Relaxed structures: In0.5Ga0.5As0.125P0.875/In0.4375Ga0.5625P on In0.4375Ga0.5625P(001)

Each layer is strained to the substrate's lattice, and an alloy is one quasirandom cell.

Bulk In0.5Ga0.5As0.125P0.875, strained in its (001) plane (2 As, 8 Ga, 8 In and 14 P atoms), relaxed in r2SCAN+rVV10:
32
Lattice="7.9649 0 0 0 7.9649 0 0 0 11.4708" pbc="T T T"
Ga 3.983 7.933 0.619
In 7.959 0.006 0.657
In 0.043 3.983 0.704
In 3.947 4.018 0.667
P 5.854 0.004 2.039
P 5.968 3.972 2.163
As 2.104 7.865 2.161
P 2.004 4.087 2.286
In 5.924 1.949 3.648
In 5.937 6.01 3.634
In 2.027 1.996 3.692
Ga 2.028 5.973 3.684
P 0.097 6.074 5.033
P 3.885 5.968 5.145
P 7.949 1.884 5.152
P 3.987 1.997 5.261
In 0.029 4.016 6.517
Ga 3.951 4.011 6.518
Ga 0.037 7.925 6.497
Ga 3.951 7.937 6.498
P 5.969 7.866 7.765
P 2.003 0.002 7.874
P 5.858 4.084 7.874
P 2.106 3.974 7.982
Ga 2.068 6.006 9.23
Ga 5.893 6.006 9.209
Ga 2.035 1.954 9.272
In 5.941 1.963 9.255
As 7.956 5.964 10.511
P 0.109 2.006 10.618
P 3.987 6.073 10.628
P 3.883 1.896 10.738

A superlattice of the two layers (3 As, 24 Ga, 24 In and 45 P atoms), relaxed in r2SCAN:
96
Lattice="7.9649 0 0 0 7.9649 0 0 0 34.0957" pbc="T T T"
In 0.012 4.028 0.708
Ga 4.027 7.927 0.682
In 7.933 7.933 0.668
In 3.982 4.016 0.771
P 5.874 7.934 2.111
P 5.998 3.992 2.245
As 2.095 7.876 2.159
P 1.978 4.08 2.298
In 5.941 1.941 3.68
In 2.012 1.991 3.706
Ga 2.025 5.976 3.69
In 5.944 6.006 3.72
P 0.117 6.075 5.07
P 7.954 1.881 5.185
P 3.868 5.969 5.173
P 3.982 1.996 5.265
In 0.034 4.013 6.539
Ga 3.945 4.004 6.532
Ga 0.043 7.924 6.523
Ga 3.945 7.944 6.514
P 5.969 7.867 7.773
P 2.002 0.004 7.889
P 5.858 4.081 7.882
P 2.106 3.971 7.998
Ga 2.061 6.007 9.233
Ga 5.893 6.007 9.21
Ga 2.031 1.951 9.277
In 5.951 1.962 9.263
As 7.955 5.965 10.521
P 0.115 2.006 10.63
P 3.984 6.079 10.614
P 3.882 1.887 10.723
In 0.005 0.006 12.139
In 3.946 4.016 12.09
Ga 3.979 7.933 12.079
In 0.057 3.985 12.185
P 5.847 0.016 13.49
P 5.946 3.958 13.586
As 2.116 7.858 13.643
P 2.042 4.091 13.739
In 5.915 5.996 15.036
In 2.059 2.006 15.146
In 5.883 1.96 15.097
Ga 2.058 5.957 15.164
P 0.066 5.994 16.405
P 7.94 1.973 16.526
P 3.934 5.979 16.63
P 3.986 1.982 16.77
Ga 3.986 4.02 17.998
In 7.941 4.022 17.964
Ga 3.978 7.924 18.035
In 7.955 7.926 18.003
P 5.864 4.003 19.42
P 2.082 4.075 19.361
P 2.074 7.872 19.417
P 5.879 7.95 19.458
Ga 5.915 2.012 20.749
In 2.03 2.014 20.806
Ga 2.037 5.951 20.767
Ga 5.924 5.958 20.764
P 7.959 5.887 22.011
P 7.834 2.089 22.118
P 3.986 5.971 22.138
P 4.1 1.99 22.246
Ga 4.013 4.016 23.488
Ga 7.916 4.024 23.47
Ga 4.023 7.928 23.497
In 7.924 7.935 23.496
P 1.993 3.985 24.727
P 2.102 0.005 24.827
P 5.953 4.093 24.852
P 5.861 7.86 24.952
In 2.06 2.024 26.316
In 5.92 2.021 26.319
In 2.048 5.948 26.313
Ga 5.919 5.949 26.315
P 7.857 5.959 27.625
P 0.008 2.006 27.744
P 4.096 5.948 27.828
P 3.991 2.01 27.949
Ga 4.024 4.016 29.225
In 7.927 4.022 29.224
Ga 4.029 7.927 29.187
In 7.923 7.927 29.176
P 2.092 7.847 30.521
P 2.103 4.097 30.574
P 5.878 0.004 30.663
P 5.863 3.977 30.697
In 2.044 1.97 31.937
Ga 5.912 1.982 32.013
Ga 2.052 5.993 31.96
Ga 5.923 5.982 31.975
P 0.008 5.97 33.186
P 7.884 2.006 33.297
P 3.988 6.047 33.353
P 4.053 1.912 33.463
